Relaxed structures from a DFT study of these cases:
- an O vacancy near the interface of amorphous Al2O3 on bixbyite In2O3(001)
- an O vacancy with added F near the interface of amorphous Al2O3 on bixbyite In2O3(001)

They can include metastable forms and reference structures, such as a clean host or a free molecule. Learned potentials proposed many of the starting structures, and made any amorphous part.

A periodic cell (Al44FIn48O138, charge +1), relaxed in r2SCAN:
231
Lattice="10.1571 0 0 0 10.1571 0 0 0 26.5713" pbc="T T T"
O 6.671 4.109 0.047
O 2.136 4.517 0.151
O 3.917 9.35 0.303
In 0.172 4.935 1.026
In 2.65 7.717 0.961
In 0.217 9.777 1.065
In 2.769 2.731 1.187
In 7.949 2.691 1.152
In 5.315 5.406 1.198
In 7.627 7.71 1.179
In 5.294 0.499 1.267
O 9.338 1.215 2.05
O 1.225 6.388 2.108
O 6.336 9.067 2.133
O 4.259 3.964 2.191
O 4.003 6.74 2.312
O 1.733 9.114 2.391
O 3.683 1.28 2.506
O 8.822 4.137 2.461
O 6.775 6.287 2.498
O 9.097 8.627 2.465
O 6.545 1.715 2.586
O 1.411 3.611 2.565
In 7.849 0.1 3.349
In 2.705 5.184 3.322
In 10.057 2.651 3.667
In 0.495 7.718 3.655
In 5.535 7.73 3.686
In 4.967 2.642 3.754
In 2.695 0.115 3.98
In 7.824 5.212 4.038
O 4.012 8.684 4.743
O 8.83 1.256 4.82
O 1.423 1.693 4.816
O 6.496 3.668 4.796
O 1.735 6.299 4.846
O 9.122 6.784 4.8
O 6.803 9.16 4.845
O 3.698 4.083 4.893
O 4.15 1.29 5.188
O 9.27 4.015 5.216
O 6.349 6.413 5.225
O 1.262 9.077 5.175
In 0.188 0.469 6.211
In 7.867 2.709 6.205
In 5.262 4.875 6.238
In 0.174 5.544 6.245
In 2.676 7.703 6.185
In 7.763 7.769 6.217
In 2.784 2.621 6.295
In 5.215 9.972 6.268
O 6.578 1.308 7.041
O 1.314 4.007 7.211
O 4.124 6.397 7.178
O 9.209 9.097 7.165
O 3.561 9.012 7.548
O 1.674 1.235 7.581
O 9.184 1.735 7.634
O 6.829 4.086 7.555
O 8.736 6.344 7.551
O 1.335 6.77 7.639
O 6.406 8.745 7.632
O 4.059 3.734 7.69
F 4.271 1.17 7.791
In 7.799 0.167 8.384
In 2.698 5.238 8.453
In 0.528 2.706 8.786
In 5.565 2.657 8.761
In 4.863 7.771 8.75
In 9.982 7.782 8.761
In 2.764 0.213 9.088
In 7.774 5.238 9.094
O 6.43 6.833 9.844
O 6.81 1.289 9.91
O 9.139 3.679 9.881
O 1.351 8.777 9.884
O 8.745 9.225 9.929
O 1.72 4.152 10.022
O 3.649 6.39 9.981
O 4.05 1.848 10.149
O 6.377 4.075 10.313
O 9.204 6.45 10.332
O 4.119 9.191 10.306
O 1.293 1.384 10.362
In 7.804 2.731 11.269
In 0.16 4.917 11.323
In 5.267 5.621 11.293
In 7.743 7.812 11.272
In 2.698 7.86 11.291
In 0.152 10.019 11.287
In 5.213 0.565 11.353
In 2.667 2.721 11.431
O 6.305 9.162 12.234
O 4.148 4.1 12.258
O 9.22 1.403 12.375
O 1.262 6.466 12.353
O 6.459 1.837 12.64
O 6.819 6.393 12.62
O 9.112 8.792 12.634
O 8.783 4.144 12.659
O 4.047 6.94 12.689
O 1.699 9.228 12.673
O 1.397 3.714 12.842
O 3.622 1.366 12.951
In 7.716 0.169 13.414
In 2.776 5.348 13.437
In 4.958 2.802 13.845
In 0.417 7.78 13.797
In 10.001 2.764 13.943
In 5.52 7.821 13.92
In 7.915 5.347 14.17
In 2.547 0.108 14.306
O 4.067 4.501 14.909
O 8.948 7.026 14.898
O 6.988 9.025 14.874
O 6.731 3.624 15.044
O 4.156 9.103 15.037
O 1.061 1.456 15.134
O 8.681 1.166 15.205
O 5.791 1.326 15.213
O 2.102 6.319 15.268
O 6.199 6.264 15.276
O 9.362 4.192 15.39
O 1.103 8.944 15.461
Al 7.262 2.061 15.786
Al 7.968 8.095 15.937
Al 4.757 0.236 16.088
Al 10.117 0.211 16.119
Al 5.887 4.767 16.139
Al 3.091 5.016 16.337
O 3.334 1.238 16.357
O 1.657 3.934 16.447
Al 1.694 7.395 16.663
Al 1.887 2.138 16.785
Al 0.091 4.819 16.762
O 9.102 9.081 16.926
O 4.614 4.113 17.202
O 7.387 4.901 17.339
O 0.169 6.545 17.26
O 7.005 7.67 17.355
O 5.625 10.013 17.54
O 0.579 1.125 17.568
O 7.329 2.115 17.557
O 3.025 6.291 17.614
O 1.408 8.59 18.011
Al 9.81 8.125 18.34
Al 7.978 3.559 18.386
O 9.765 4.002 18.372
Al 7.396 6.317 18.36
Al 5.838 8.463 18.483
O 2.382 2.827 18.551
Al 4.111 3.228 18.613
Al 6.531 0.886 18.709
O 4.163 8.249 18.979
O 5.897 6.507 19.24
Al 0.697 0.714 19.296
Al 3.789 6.435 19.306
Al 2.545 8.766 19.317
O 4.995 1.848 19.405
O 8.713 6.946 19.421
Al 1.046 3.595 19.485
O 6.808 9.437 19.582
O 9.705 9.51 19.64
O 6.899 3.954 19.716
O 4.163 4.588 19.73
O 2.396 0.291 19.797
O 7.687 1.46 20.05
O 2.167 7.254 20.133
O 0.237 2.182 20.226
Al 5.858 5.285 20.606
O 1.77 4.711 20.66
Al 8.196 9.865 20.665
Al 3.908 1.006 20.773
Al 6.461 2.568 20.9
O 4.357 6.351 21.216
Al 8.448 6.805 21.227
O 3.062 2.421 21.542
Al 3.582 4.216 21.489
Al 1.499 6.31 21.45
Al 9.258 2.282 21.638
O 5.528 1.2 21.732
O 5.4 3.922 21.786
O 7.176 5.736 21.75
O 7.845 8.397 21.799
O 3.701 9.479 21.771
O 9.938 6.148 21.956
O 9.11 0.546 22.057
O 7.742 3.001 22.082
Al 3.95 7.729 22.201
O 0.165 3.374 22.618
O 2.309 7.294 22.752
Al 1.861 2.786 22.912
O 1.446 0.915 22.963
Al 6.826 4.209 23.075
O 2.791 4.46 23.075
Al 2.9 10.129 23.194
Al 10.115 0.036 23.41
Al 9.862 4.962 23.379
Al 6.95 8.311 23.354
Al 5.702 1.157 23.468
O 5.204 7.802 23.506
O 0.049 8.521 23.944
O 6.89 10.018 24.007
O 4.09 0.864 24.127
O 6.145 2.709 24.14
O 8.307 4.686 24.132
O 5.925 5.336 24.23
O 0.837 5.791 24.498
O 7.866 7.306 24.453
Al 1.701 7.608 24.488
O 2.503 9.241 24.613
O 1.728 2.982 24.687
O 9.485 1.012 24.814
Al 2.444 4.768 24.924
Al 4.877 6.617 24.888
O 3.147 6.688 25.273
Al 7.907 0.355 25.4
Al 7.421 5.682 25.373
Al 9.389 7.731 25.392
Al 0.503 2.15 25.601
O 4.234 4.458 25.597
Al 3.24 0.363 25.739
Al 5.443 3.097 25.694
O 6.016 6.779 26.301
O 0.873 7.983 26.283
O 8.577 9.129 26.315
O 4.279 1.892 26.447
O 1.621 1.055 26.545
O 6.91 1.294 26.455
O 9.678 3.221 26.543
O 8.789 6.301 26.542

A periodic cell (Al44FIn48O138, net moment 1 μB), relaxed in r2SCAN:
231
Lattice="10.1571 0 0 0 10.1571 0 0 0 26.5713" pbc="T T T"
O 6.576 4.027 0.113
O 1.969 4.524 0.188
O 3.888 9.411 0.317
In 2.665 7.718 0.915
In 0.102 4.941 1.009
In 0.229 9.788 1.048
In 7.897 2.674 1.128
In 7.592 7.723 1.12
In 5.282 0.535 1.243
In 2.723 2.787 1.159
In 5.313 5.402 1.176
O 9.338 1.21 2.067
O 1.201 6.404 2.109
O 6.312 9.073 2.124
O 4.212 4.005 2.196
O 4 6.769 2.321
O 9.078 8.623 2.432
O 1.736 9.121 2.396
O 3.661 1.316 2.505
O 8.784 4.121 2.463
O 6.773 6.301 2.484
O 6.519 1.712 2.613
O 1.396 3.589 2.624
In 7.864 0.107 3.296
In 2.661 5.191 3.274
In 0.466 7.726 3.617
In 5.526 7.727 3.647
In 10.02 2.645 3.656
In 4.934 2.677 3.726
In 2.673 0.136 3.963
In 7.802 5.212 4.014
O 8.799 1.251 4.839
O 1.385 1.676 4.834
O 6.472 3.675 4.795
O 1.694 6.275 4.83
O 9.102 6.791 4.797
O 4.052 8.726 4.822
O 6.852 9.154 4.805
O 3.666 4.117 4.893
O 4.13 1.329 5.203
O 9.25 4.025 5.219
O 6.321 6.423 5.213
O 1.259 9.066 5.169
In 2.671 7.639 6.085
In 5.371 10.056 6.094
In 0.182 0.464 6.228
In 2.716 2.657 6.242
In 7.863 2.73 6.207
In 5.242 4.865 6.225
In 0.142 5.561 6.231
In 7.74 7.747 6.211
O 6.526 1.383 7.071
O 1.286 4.044 7.207
O 4.109 6.398 7.178
O 9.162 9.1 7.172
O 6.803 4.113 7.55
O 1.7 1.277 7.604
O 9.165 1.726 7.643
O 8.728 6.351 7.558
O 1.334 6.798 7.644
O 6.308 8.749 7.566
O 4.031 3.637 7.667
O 3.109 8.818 7.78
F 4.33 0.577 7.867
In 7.762 0.175 8.383
In 2.697 5.226 8.443
In 5.542 2.62 8.733
In 0.496 2.722 8.774
In 4.836 7.783 8.77
In 9.953 7.792 8.772
In 7.741 5.242 9.095
In 2.646 0.256 9.212
O 6.406 6.844 9.836
O 6.769 1.281 9.915
O 9.103 3.682 9.88
O 8.693 9.225 9.931
O 1.694 4.158 10.005
O 3.623 6.389 9.978
O 1.278 8.78 9.95
O 3.994 1.837 10.084
O 6.335 4.067 10.291
O 9.172 6.452 10.334
O 4.072 9.184 10.332
O 1.213 1.41 10.408
In 5.172 0.566 11.349
In 7.76 2.737 11.27
In 0.121 4.913 11.318
In 5.245 5.619 11.291
In 2.665 7.85 11.313
In 7.708 7.816 11.284
In 0.085 10.018 11.327
In 2.647 2.739 11.418
O 4.123 4.093 12.226
O 6.266 9.164 12.242
O 9.156 1.403 12.389
O 1.222 6.463 12.357
O 6.407 1.849 12.632
O 6.792 6.393 12.617
O 8.739 4.145 12.66
O 4.018 6.922 12.695
O 9.07 8.789 12.659
O 1.666 9.228 12.687
O 1.343 3.708 12.807
O 3.597 1.358 12.916
In 7.654 0.171 13.434
In 2.729 5.329 13.422
In 0.393 7.778 13.817
In 4.92 2.799 13.862
In 9.966 2.767 13.945
In 5.497 7.789 13.941
In 7.876 5.352 14.172
In 2.534 0.112 14.307
O 3.893 4.367 14.861
O 8.925 7.017 14.909
O 6.964 9.003 14.886
O 4.14 9.095 15.031
O 1.052 1.472 15.125
O 6.719 3.616 15.078
O 8.67 1.163 15.209
O 5.791 1.304 15.194
O 6.121 6.205 15.277
O 2.108 6.338 15.263
O 9.353 4.206 15.385
O 1.092 8.958 15.459
Al 7.248 2.048 15.792
Al 7.981 8.114 15.945
Al 4.756 0.221 16.081
Al 10.122 0.224 16.118
Al 5.988 4.766 16.239
O 3.331 1.233 16.331
Al 3.085 5.005 16.32
O 1.634 3.944 16.466
Al 1.707 7.386 16.674
Al 1.894 2.151 16.778
Al 0.076 4.825 16.769
O 9.111 9.099 16.93
O 4.633 4.118 17.177
O 0.172 6.554 17.259
O 7.452 4.906 17.374
O 7.033 7.657 17.354
O 5.635 10.003 17.529
O 0.593 1.134 17.565
O 7.324 2.117 17.555
O 3.026 6.274 17.61
O 1.43 8.596 18.006
Al 9.832 8.146 18.344
Al 8.009 3.529 18.419
O 9.78 4.002 18.386
Al 7.452 6.334 18.387
O 2.407 2.832 18.539
Al 5.859 8.448 18.48
Al 4.135 3.237 18.608
Al 6.526 0.884 18.71
O 4.178 8.238 18.956
O 5.936 6.514 19.235
Al 0.718 0.725 19.297
Al 3.788 6.431 19.31
Al 2.57 8.774 19.315
O 4.995 1.837 19.386
O 8.763 6.979 19.427
Al 1.079 3.606 19.485
O 6.819 9.438 19.575
O 9.722 9.528 19.634
O 6.897 3.938 19.705
O 4.192 4.595 19.72
O 2.416 0.298 19.791
O 7.695 1.467 20.029
O 2.184 7.265 20.124
O 0.261 2.193 20.217
O 1.807 4.731 20.64
Al 5.894 5.296 20.605
Al 8.207 9.877 20.665
Al 3.933 1.018 20.776
Al 6.493 2.58 20.915
O 4.376 6.362 21.201
Al 8.497 6.835 21.237
O 3.092 2.438 21.535
Al 3.621 4.229 21.5
Al 1.551 6.321 21.459
O 5.554 1.219 21.732
Al 9.312 2.296 21.653
O 7.252 5.728 21.687
O 5.437 3.939 21.784
O 7.848 8.414 21.796
O 3.733 9.49 21.765
O 9.14 0.557 22.041
O 9.994 6.178 21.951
O 7.784 3.001 22.08
Al 4 7.734 22.223
O 0.218 3.401 22.591
O 2.356 7.311 22.754
O 1.469 0.939 22.939
Al 1.902 2.81 22.925
Al 6.906 4.236 23.077
O 2.804 4.478 23.076
Al 2.92 10.147 23.183
Al 10.146 0.05 23.399
Al 9.942 4.988 23.369
Al 6.924 8.307 23.355
Al 5.716 1.183 23.479
O 5.205 7.764 23.527
O 0.105 8.539 23.924
O 6.886 10.025 23.992
O 4.091 0.908 24.11
O 8.414 4.69 24.123
O 6.101 5.397 24.146
O 6.163 2.73 24.154
O 7.943 7.369 24.415
O 0.876 5.843 24.496
Al 1.745 7.641 24.484
O 2.509 9.289 24.611
O 1.715 3 24.695
O 9.486 1.015 24.787
Al 4.85 6.373 24.902
Al 2.427 4.783 25.026
Al 7.484 5.781 25.249
O 3.143 6.773 25.349
Al 7.916 0.337 25.385
Al 9.444 7.758 25.377
Al 0.469 2.177 25.602
Al 5.34 3.23 25.625
O 4.22 4.602 25.556
Al 3.23 0.415 25.733
O 6.051 6.752 26.275
O 0.884 8.034 26.29
O 8.607 9.126 26.299
O 4.249 1.957 26.419
O 1.596 1.082 26.543
O 6.935 1.177 26.511
O 9.595 3.186 26.544
O 8.803 6.322 26.509

A periodic cell (Al44FIn48O138, net moment 1 μB), relaxed in r2SCAN:
231
Lattice="10.1571 0 0 0 10.1571 0 0 0 26.5713" pbc="T T T"
O 6.556 4.018 0.113
O 1.95 4.529 0.19
O 3.865 9.416 0.32
In 2.645 7.717 0.903
In 0.085 4.941 1.018
In 7.867 2.666 1.126
In 7.582 7.713 1.132
In 0.195 9.79 1.059
In 5.261 0.533 1.242
In 2.7 2.798 1.174
In 5.296 5.394 1.175
O 9.289 1.204 2.08
O 1.17 6.41 2.116
O 6.295 9.069 2.122
O 4.195 4 2.201
O 3.981 6.762 2.287
O 1.706 9.116 2.387
O 3.639 1.319 2.513
O 8.742 4.123 2.471
O 6.753 6.293 2.497
O 9.054 8.624 2.457
O 6.487 1.711 2.615
O 1.362 3.61 2.636
In 7.807 0.093 3.32
In 2.637 5.23 3.274
In 9.949 2.659 3.636
In 0.463 7.731 3.636
In 5.503 7.721 3.641
In 4.908 2.666 3.735
In 2.658 0.105 3.937
In 7.783 5.208 4.038
O 3.998 8.695 4.731
O 1.306 1.646 4.752
O 6.445 3.66 4.814
O 9.084 6.79 4.796
O 6.775 9.159 4.842
O 8.726 1.258 4.853
O 3.63 4.141 4.859
O 1.712 6.337 4.862
O 4.086 1.305 5.224
O 6.302 6.417 5.226
O 1.24 9.091 5.186
O 9.23 4.013 5.261
In 2.561 2.688 6.077
In 0.131 0.468 6.205
In 7.78 2.687 6.23
In 5.224 4.869 6.221
In 0.151 5.585 6.218
In 2.675 7.759 6.182
In 7.734 7.754 6.211
In 5.23 9.965 6.197
O 6.392 1.318 7.174
O 4.289 3.072 7.237
O 1.373 4.091 7.226
O 4.045 6.353 7.195
O 9.16 9.11 7.166
O 1.698 1.284 7.538
O 3.635 9.188 7.519
O 9.134 1.735 7.634
O 6.808 4.123 7.576
O 8.735 6.353 7.558
O 1.294 6.882 7.619
O 6.395 8.726 7.617
In 7.759 0.155 8.398
In 2.57 5.41 8.54
In 0.519 2.717 8.758
In 4.845 7.809 8.756
In 9.933 7.818 8.776
In 5.681 2.698 8.858
In 2.7 0.207 9.081
F 4.33 4.369 9.099
In 7.789 5.248 9.113
O 6.398 6.829 9.831
O 4.046 1.753 9.934
O 9.16 3.675 9.874
O 1.321 8.816 9.884
O 8.713 9.224 9.943
O 6.85 1.274 9.972
O 1.682 4.182 10.011
O 3.553 6.574 10.007
O 1.279 1.405 10.343
O 9.197 6.461 10.341
O 4.103 9.223 10.311
O 6.513 4.079 10.412
In 5.23 5.612 11.222
In 5.208 0.564 11.344
In 2.709 2.735 11.326
In 7.86 2.722 11.32
In 0.15 4.921 11.335
In 7.715 7.802 11.293
In 0.123 10.036 11.295
In 2.688 7.932 11.353
O 4.152 4.08 12.18
O 6.289 9.156 12.241
O 9.227 1.4 12.407
O 1.236 6.483 12.368
O 6.452 1.834 12.645
O 6.796 6.38 12.613
O 9.098 8.795 12.642
O 8.805 4.152 12.688
O 4.035 6.918 12.695
O 1.67 9.266 12.682
O 1.402 3.688 12.779
O 3.635 1.36 12.859
In 7.691 0.158 13.435
In 2.752 5.325 13.398
In 4.95 2.8 13.839
In 0.4 7.785 13.818
In 5.517 7.777 13.932
In 10.03 2.786 13.956
In 7.888 5.353 14.169
In 2.561 0.135 14.297
O 3.905 4.353 14.838
O 8.934 7.019 14.909
O 6.975 9.003 14.886
O 4.158 9.108 15.008
O 1.079 1.473 15.128
O 6.742 3.619 15.072
O 8.692 1.157 15.21
O 5.805 1.316 15.197
O 6.133 6.204 15.283
O 2.132 6.331 15.259
O 9.37 4.203 15.396
O 1.112 8.96 15.449
Al 7.271 2.049 15.785
Al 7.99 8.114 15.947
Al 4.777 0.222 16.073
Al 10.139 0.219 16.114
Al 6.008 4.762 16.238
O 3.348 1.23 16.328
Al 3.103 5.003 16.302
O 1.653 3.94 16.464
Al 1.726 7.379 16.669
Al 1.913 2.148 16.783
Al 0.095 4.821 16.775
O 9.127 9.093 16.927
O 4.644 4.115 17.165
O 0.19 6.55 17.259
O 7.464 4.904 17.378
O 7.043 7.658 17.356
O 5.645 10.001 17.527
O 0.607 1.131 17.562
O 7.339 2.117 17.552
O 3.043 6.27 17.604
O 1.444 8.594 17.998
Al 9.847 8.139 18.34
Al 8.02 3.527 18.421
O 9.793 4 18.389
Al 7.459 6.333 18.388
O 2.42 2.828 18.541
Al 5.866 8.448 18.479
Al 4.147 3.239 18.602
Al 6.536 0.885 18.706
O 4.186 8.237 18.958
O 5.943 6.513 19.237
Al 0.725 0.721 19.294
Al 3.796 6.429 19.305
Al 2.578 8.772 19.312
O 5.005 1.839 19.386
O 8.771 6.976 19.425
Al 1.09 3.599 19.487
O 6.826 9.44 19.573
O 9.73 9.523 19.633
O 6.904 3.936 19.705
O 4.199 4.594 19.716
O 2.422 0.296 19.788
O 7.703 1.468 20.031
O 2.186 7.263 20.119
O 0.266 2.187 20.216
O 1.814 4.729 20.64
Al 5.896 5.293 20.604
Al 8.213 9.873 20.663
Al 3.933 1.018 20.775
Al 6.491 2.577 20.913
O 4.375 6.359 21.2
Al 8.497 6.832 21.234
O 3.09 2.436 21.534
Al 3.619 4.228 21.499
Al 1.55 6.321 21.454
Al 9.305 2.293 21.645
O 5.551 1.217 21.732
O 7.252 5.727 21.689
O 5.435 3.936 21.782
O 7.848 8.41 21.794
O 3.729 9.489 21.768
O 9.993 6.175 21.947
O 9.139 0.554 22.04
O 7.779 2.995 22.084
Al 3.996 7.733 22.221
O 0.211 3.401 22.583
O 2.351 7.311 22.751
O 1.463 0.94 22.941
Al 1.894 2.809 22.925
Al 6.899 4.231 23.079
O 2.8 4.473 23.078
Al 2.915 10.146 23.184
Al 10.14 0.051 23.403
Al 9.934 4.986 23.365
Al 6.919 8.304 23.351
Al 5.708 1.18 23.479
O 5.2 7.761 23.526
O 0.094 8.539 23.924
O 6.879 10.021 23.989
O 4.083 0.908 24.114
O 8.408 4.689 24.125
O 6.092 5.393 24.146
O 6.15 2.727 24.156
O 7.935 7.368 24.417
O 0.867 5.843 24.492
Al 1.734 7.641 24.48
O 2.494 9.292 24.613
O 1.695 3.003 24.697
O 9.472 1.014 24.79
Al 4.841 6.37 24.902
Al 2.413 4.784 25.026
Al 7.474 5.782 25.248
O 3.133 6.776 25.345
Al 7.903 0.332 25.386
Al 9.434 7.756 25.38
Al 0.452 2.179 25.608
Al 5.319 3.226 25.624
O 4.205 4.602 25.556
Al 3.209 0.421 25.737
O 6.043 6.746 26.276
O 0.869 8.032 26.289
O 8.595 9.123 26.306
O 4.224 1.96 26.424
O 6.912 1.168 26.508
O 8.79 6.319 26.514
O 1.573 1.085 26.553
O 9.578 3.181 26.559

A periodic cell (Al44FIn48O138, charge -1), relaxed in r2SCAN:
231
Lattice="10.1571 0 0 0 10.1571 0 0 0 26.5713" pbc="T T T"
O 6.569 4.051 0.099
O 1.94 4.508 0.185
O 3.898 9.441 0.29
In 2.656 7.76 0.895
In 0.085 4.949 1.026
In 7.888 2.687 1.137
In 7.577 7.736 1.138
In 0.198 9.816 1.058
In 5.269 0.561 1.24
In 2.714 2.819 1.202
In 5.311 5.423 1.196
O 9.319 1.234 2.093
O 1.188 6.418 2.092
O 6.289 9.094 2.106
O 4.204 4.031 2.205
O 3.98 6.797 2.284
O 1.738 9.152 2.316
O 9.053 8.648 2.43
O 3.651 1.349 2.522
O 8.768 4.137 2.464
O 6.746 6.326 2.493
O 6.502 1.739 2.601
O 1.399 3.62 2.692
In 7.818 0.114 3.326
In 2.643 5.293 3.315
In 0.455 7.721 3.6
In 4.945 2.703 3.742
In 9.998 2.668 3.707
In 5.439 7.782 3.651
In 2.645 0.163 3.951
In 7.78 5.223 4.022
O 8.736 1.284 4.846
O 6.459 3.695 4.83
O 9.063 6.795 4.755
O 3.936 8.762 4.77
O 6.718 9.2 4.799
O 1.351 1.708 4.945
O 3.715 4.239 4.851
O 1.712 6.401 4.892
O 1.163 9.133 4.983
O 4.104 1.399 5.249
O 9.219 4.041 5.241
O 6.272 6.451 5.178
In 2.726 2.863 6.107
In 0.122 0.379 6.221
In 7.82 2.717 6.237
In 0.151 5.604 6.214
In 7.666 7.744 6.176
In 5.237 10.005 6.191
In 5.237 4.97 6.262
In 2.504 7.994 6.358
O 8.903 9.161 7.017
O 6.37 1.403 7.165
O 1.267 4.041 7.181
O 4.065 6.509 7.198
O 8.746 6.409 7.529
O 9.235 1.734 7.627
O 4.066 3.733 7.638
O 6.837 4.157 7.56
O 6.385 8.74 7.625
O 3.795 9.293 7.57
O 1.328 6.722 7.678
O 1.206 9.451 7.662
F 2.169 1.686 7.777
In 7.727 0.166 8.375
In 2.706 5.269 8.434
In 10.042 7.979 8.629
In 5.566 2.724 8.767
In 0.494 2.778 8.784
In 4.872 7.804 8.755
In 2.58 0.008 9.104
In 7.806 5.308 9.081
O 6.81 1.304 9.926
O 4.029 1.729 9.936
O 9.118 3.703 9.886
O 6.43 6.845 9.851
O 8.749 9.258 9.905
O 1.724 4.147 9.994
O 3.664 6.368 10.002
O 1.295 8.621 10.147
O 1.244 1.346 10.29
O 6.384 4.084 10.3
O 9.216 6.47 10.314
O 4.072 9.136 10.354
In 7.773 7.809 11.243
In 5.2 0.536 11.291
In 2.69 2.671 11.314
In 7.797 2.734 11.267
In 0.148 4.938 11.301
In 5.279 5.618 11.287
In 0.135 9.992 11.325
In 2.719 7.796 11.389
O 4.147 4.045 12.183
O 6.301 9.15 12.218
O 9.203 1.391 12.38
O 1.24 6.413 12.428
O 6.44 1.826 12.62
O 6.833 6.396 12.618
O 8.777 4.137 12.659
O 4.053 6.859 12.742
O 9.095 8.78 12.664
O 1.386 3.636 12.754
O 1.693 9.211 12.752
O 3.628 1.33 12.862
In 7.687 0.155 13.408
In 2.743 5.252 13.414
In 4.945 2.773 13.818
In 0.414 7.774 13.83
In 10.005 2.755 13.921
In 5.54 7.781 13.924
In 7.906 5.346 14.161
In 2.57 0.113 14.309
O 3.919 4.327 14.857
O 8.944 7.009 14.925
O 6.987 9.008 14.883
O 4.173 9.088 15.025
O 1.076 1.46 15.13
O 6.751 3.608 15.065
O 8.694 1.148 15.205
O 5.803 1.308 15.193
O 6.143 6.198 15.275
O 2.142 6.312 15.278
O 9.388 4.195 15.373
O 1.119 8.937 15.492
Al 7.272 2.038 15.777
Al 7.993 8.111 15.945
Al 4.782 0.213 16.075
Al 10.143 0.209 16.117
Al 6.005 4.751 16.218
O 3.351 1.217 16.335
Al 3.108 5.003 16.312
O 1.661 3.932 16.469
Al 1.725 7.381 16.674
Al 1.912 2.138 16.774
Al 0.102 4.817 16.758
O 9.123 9.092 16.937
O 4.655 4.116 17.174
O 0.192 6.542 17.265
O 7.463 4.901 17.368
O 7.04 7.656 17.353
O 7.341 2.11 17.547
O 5.649 9.999 17.53
O 0.609 1.123 17.565
O 3.046 6.267 17.619
O 1.441 8.581 18.025
Al 9.845 8.133 18.345
Al 8.019 3.526 18.408
O 9.791 3.991 18.373
Al 7.459 6.328 18.38
O 2.424 2.819 18.539
Al 5.868 8.444 18.482
Al 4.148 3.236 18.601
Al 6.541 0.882 18.706
O 4.188 8.238 18.966
O 5.946 6.513 19.235
Al 0.726 0.714 19.295
Al 3.796 6.428 19.313
Al 2.579 8.766 19.331
O 5.009 1.837 19.386
O 8.768 6.972 19.425
Al 1.087 3.595 19.47
O 6.828 9.438 19.576
O 9.728 9.52 19.639
O 6.908 3.934 19.7
O 4.203 4.593 19.716
O 2.423 0.294 19.793
O 7.705 1.466 20.032
O 2.199 7.258 20.144
O 0.265 2.185 20.209
O 1.809 4.727 20.615
Al 5.902 5.294 20.603
Al 8.214 9.871 20.668
Al 3.937 1.016 20.775
Al 6.493 2.578 20.911
O 4.385 6.361 21.202
Al 8.504 6.832 21.237
O 3.095 2.439 21.527
Al 3.624 4.225 21.487
Al 1.566 6.301 21.476
Al 9.301 2.293 21.637
O 5.554 1.219 21.732
O 7.26 5.722 21.683
O 5.438 3.937 21.778
O 7.848 8.409 21.796
O 3.732 9.493 21.767
O 9.999 6.173 21.949
O 9.137 0.556 22.039
O 7.777 2.996 22.083
Al 3.997 7.735 22.223
O 0.204 3.404 22.571
O 2.355 7.319 22.763
O 1.465 0.946 22.921
Al 1.888 2.818 22.904
O 2.776 4.498 23.039
Al 6.902 4.235 23.082
Al 2.915 10.153 23.183
Al 10.145 0.059 23.402
Al 9.932 4.985 23.369
Al 6.92 8.311 23.358
Al 5.711 1.189 23.481
O 5.202 7.772 23.524
O 0.087 8.545 23.912
O 6.884 10.033 23.989
O 4.082 0.923 24.105
O 8.405 4.691 24.126
O 6.093 5.404 24.139
O 6.151 2.739 24.152
O 7.933 7.368 24.416
O 0.872 5.837 24.489
Al 1.73 7.654 24.493
O 2.487 9.313 24.613
O 1.702 3.014 24.671
O 9.484 1.032 24.782
Al 4.837 6.371 24.904
Al 2.405 4.787 25.027
Al 7.468 5.78 25.262
Al 7.912 0.355 25.383
O 3.133 6.789 25.35
Al 9.427 7.768 25.38
O 4.195 4.607 25.522
Al 0.466 2.199 25.606
Al 5.326 3.246 25.624
Al 3.214 0.45 25.735
O 6.035 6.755 26.27
O 0.87 8.028 26.263
O 8.597 9.142 26.294
O 4.232 1.985 26.423
O 1.587 1.109 26.542
O 6.927 1.203 26.5
O 9.58 3.2 26.542
O 8.786 6.332 26.515
